Relaxed structures from a DFT study of Ru substituting for Si at the Σ11 (113)[1-10] symmetric tilt grain boundary in fluorite CoSi2

They can include metastable forms and reference structures, such as a clean host or a free molecule. Learned potentials proposed many of the starting structures, and made any amorphous part.

A bicrystal and its third vector (Co60RuSi119), relaxed in r2SCAN:
180
Lattice="9.3966 6.233 0.0013 -5.638 6.233 -0.0005 0.0029 0.0007 24.1332" pbc="T T T"
Si -1.752 3.023 0.035
Si 1.754 2.994 0.039
Si 3.632 9.228 0.04
Si 0.127 9.259 0.039
Si -3.773 4.716 1.103
Si 3.746 4.717 1.107
Si 0.015 4.778 1.133
Si 1.893 11.012 1.136
Si -1.889 6.439 1.383
Si 5.629 6.44 1.383
Si 0.011 0.149 1.489
Si 1.889 6.384 1.49
Co -1.872 4.105 2.026
Co 5.646 4.109 2.037
Co 1.871 4.042 2.057
Co 3.75 10.275 2.057
Si 1.883 1.764 2.29
Si 0 8.03 2.287
Si 3.765 7.997 2.295
Si 7.517 8.029 2.287
Si -0.014 3.489 3.29
Si 3.768 3.492 3.285
Si 1.869 9.724 3.298
Si 5.651 9.717 3.275
Co -0.002 1.211 3.483
Co -1.875 7.443 3.45
Co 1.879 7.444 3.483
Co 5.647 7.435 3.457
Si -1.88 5.201 4.044
Si 1.881 5.192 4.049
Si 5.639 5.194 4.066
Si 3.755 11.424 4.051
Si -3.749 6.878 4.729
Si -0.006 6.888 4.735
Si 3.768 6.878 4.725
Si 7.515 6.889 4.75
Co -3.754 4.626 5.244
Co -0.004 4.638 5.253
Co 3.76 4.63 5.268
Co 1.878 10.865 5.274
Si -1.876 8.556 5.548
Si 5.644 8.555 5.549
Si -0.008 2.331 5.554
Si 1.878 8.557 5.558
Si -1.879 4.059 6.44
Si 1.868 4.064 6.44
Si 3.775 10.28 6.431
Si 5.636 4.046 6.472
Co 1.88 1.754 6.726
Co -0.003 7.984 6.747
Co 3.764 7.964 6.733
Co 7.514 7.99 6.776
Si -3.749 5.747 7.233
Si -0.01 5.744 7.243
Si 3.739 5.733 7.263
Si 7.527 5.74 7.252
Si 0.014 1.2 7.951
Si -1.88 7.436 7.976
Si 1.87 7.427 7.966
Si 5.635 7.422 7.964
Co -1.878 5.198 8.495
Co 1.819 5.192 8.52
Co 5.633 5.186 8.532
Co 3.804 11.42 8.498
Si -1.882 2.917 8.739
Si 1.88 2.875 8.678
Si 3.783 9.097 8.672
Si -0.006 9.03 8.778
Si 3.722 4.654 9.628
Si 1.905 10.844 9.564
Si -0.099 4.649 9.719
Si -3.641 4.658 9.744
Co 1.973 8.59 9.946
Co 0.032 2.35 9.994
Co -1.963 8.581 9.965
Co 5.619 8.559 10.013
Si -0.016 0.073 10.486
Si 5.668 6.275 10.544
Si 1.709 6.378 10.537
Si -1.798 6.256 10.599
Co 1.847 4.068 10.803
Co 3.792 10.278 10.788
Si 1.896 1.577 10.945
Ru 5.652 3.899 10.949
Si 3.74 7.785 10.938
Si 7.532 7.961 10.951
Co 0.057 5.65 12.038
Co 7.582 5.681 12.047
Si 0.117 3.247 12.119
Si 3.64 3.257 12.115
Co -3.822 5.607 12.065
Co 3.725 5.619 12.102
Si 2.017 9.514 12.119
Si 5.515 9.465 12.122
Si 0.021 7.971 12.728
Si 1.872 1.458 13.207
Si 3.759 7.695 13.206
Si 7.53 7.773 13.186
Si -1.829 6.079 13.429
Si 5.65 6.049 13.489
Si 1.834 6.129 13.527
Si 3.751 12.334 13.562
Co -1.856 8.364 14.046
Co 0.016 2.208 14.129
Co 1.872 8.42 14.068
Co 5.632 8.395 14.115
Si -3.74 4.48 14.343
Si -0.005 4.513 14.324
Si 3.743 4.461 14.353
Si 1.895 10.708 14.371
Si -1.882 2.776 15.341
Si 1.917 2.763 15.336
Si -0.006 8.954 15.262
Si 3.752 8.992 15.344
Co 1.878 5.035 15.537
Co 5.639 5.022 15.52
Co -1.877 5.053 15.513
Co 3.769 11.266 15.555
Si 0.012 1.053 16.11
Si -1.86 7.29 16.079
Si 1.869 7.286 16.069
Si 5.639 7.273 16.109
Si -3.747 5.594 16.801
Si -0.001 5.605 16.772
Si 3.762 5.585 16.792
Si 7.513 5.6 16.782
Co 1.898 1.618 17.306
Co 3.753 7.838 17.305
Co 0.005 7.856 17.295
Co 7.521 7.852 17.307
Si -1.878 3.93 17.603
Si 1.889 3.923 17.605
Si 5.638 3.915 17.59
Si 3.773 10.147 17.614
Si 0.009 2.196 18.479
Si -1.868 8.423 18.49
Si 1.879 8.428 18.477
Si 5.637 8.418 18.491
Co -3.75 4.484 18.823
Co 0.006 4.505 18.778
Co 3.766 4.487 18.818
Co 1.884 10.735 18.781
Si -3.756 6.742 19.297
Si 0.015 6.746 19.289
Si 3.755 6.741 19.301
Si 7.53 6.744 19.3
Si -1.866 5.055 20.01
Si 1.88 5.055 20.003
Si 5.648 5.053 20.003
Si 3.759 11.289 20.005
Co 0.008 1.073 20.554
Co -1.869 7.293 20.553
Co 1.883 7.305 20.556
Co 5.644 7.291 20.556
Si -0.001 3.388 20.722
Si 1.877 9.619 20.726
Si 3.771 3.351 20.79
Si 5.65 9.581 20.792
Si 1.958 1.624 21.728
Si -0.073 7.88 21.748
Si 3.834 7.856 21.73
Si 7.445 7.877 21.746
Co 1.855 3.906 22.048
Co 3.733 10.139 22.049
Co -1.846 3.956 22.063
Co 5.67 3.959 22.065
Si 1.909 6.186 22.534
Si 3.789 12.418 22.533
Si -1.884 6.326 22.655
Si 5.632 6.327 22.658
Co 0.004 2.226 22.823
Co 1.881 8.459 22.824
Si -3.759 4.524 23.005
Si 3.757 4.525 23.008
Si 0.006 4.693 23
Si 1.885 10.927 23.003
Co -3.826 6.824 24.059
Co 3.69 6.825 24.062
Co 0.065 6.884 24.11
Co 7.583 6.884 24.109

A bicrystal and its third vector (Co30RuSi59), relaxed in r2SCAN:
90
Lattice="7.5173 0 -0.0003 1.8793 6.233 -0.0009 -0.001 -0.0033 24.0934" pbc="T T T"
Si 1.754 2.985 0.038
Si 5.765 3.014 0.036
Si 3.744 4.706 1.104
Si 7.531 4.768 1.134
Si 3.748 0.197 1.379
Si 7.528 0.141 1.486
Co 5.646 4.097 2.03
Co 1.871 4.033 2.056
Si 1.882 1.755 2.291
Si 5.638 1.786 2.285
Si 3.771 3.481 3.282
Si 7.505 3.481 3.297
Co 3.764 1.197 3.45
Co 7.515 1.2 3.48
Si 1.88 5.18 4.053
Si 5.638 5.186 4.056
Si 1.889 0.636 4.721
Si 5.633 0.643 4.733
Co 3.766 4.621 5.262
Co 7.51 4.624 5.268
Si 3.764 2.313 5.546
Si 7.511 2.315 5.555
Si 1.882 4.046 6.431
Si 5.636 4.037 6.474
Co 1.884 1.729 6.724
Co 5.633 1.735 6.752
Si 7.511 5.731 7.247
Si 3.763 5.732 7.255
Si 3.76 1.187 7.976
Si 7.515 1.191 7.962
Co 1.875 5.186 8.499
Co 5.643 5.187 8.538
Si 1.889 2.861 8.666
Si 5.631 2.801 8.776
Si 7.527 4.633 9.599
Si 3.748 4.709 9.666
Co 7.603 2.357 9.944
Co 3.677 2.36 9.958
Si 7.357 0.142 10.535
Si 3.934 0.121 10.565
Co 1.874 4.07 10.814
Si 1.879 1.55 10.913
Ru 5.64 3.907 10.949
Co 7.557 5.671 12.032
Si 3.637 3.253 12.11
Si 7.641 3.261 12.108
Co 3.702 5.619 12.089
Si 5.648 1.733 12.717
Si 1.874 1.439 13.188
Si 5.679 6.065 13.441
Si 9.341 6.122 13.508
Co 3.774 2.13 14.038
Co 7.508 2.175 14.053
Si 3.747 4.468 14.329
Si 7.526 4.484 14.325
Si 5.631 2.716 15.237
Si 1.889 2.749 15.298
Co 1.877 5.02 15.516
Co 5.638 5.017 15.485
Si 3.767 1.031 16.046
Si 7.506 1.037 16.044
Si 7.51 5.587 16.74
Si 3.762 5.575 16.757
Co 1.88 1.597 17.261
Co 5.635 1.606 17.26
Si 1.884 3.902 17.574
Si 5.632 3.901 17.553
Si 3.757 2.172 18.446
Si 7.516 2.178 18.434
Co 7.514 4.486 18.74
Co 3.759 4.47 18.779
Si 1.871 0.493 19.254
Si 5.643 0.494 19.252
Si 1.873 5.037 19.962
Si 5.642 5.036 19.964
Co 3.758 1.042 20.511
Co 7.515 1.056 20.513
Si 3.763 3.332 20.748
Si 7.508 3.369 20.682
Si 1.948 1.606 21.685
Si 5.557 1.627 21.703
Co 1.846 3.888 22.007
Co 5.663 3.938 22.023
Si 1.902 6.167 22.489
Si 3.745 0.074 22.612
Co 7.512 2.207 22.784
Si 3.75 4.505 22.965
Si 7.515 4.676 22.959
Co 1.805 0.574 24.016
Co 5.697 0.63 24.064
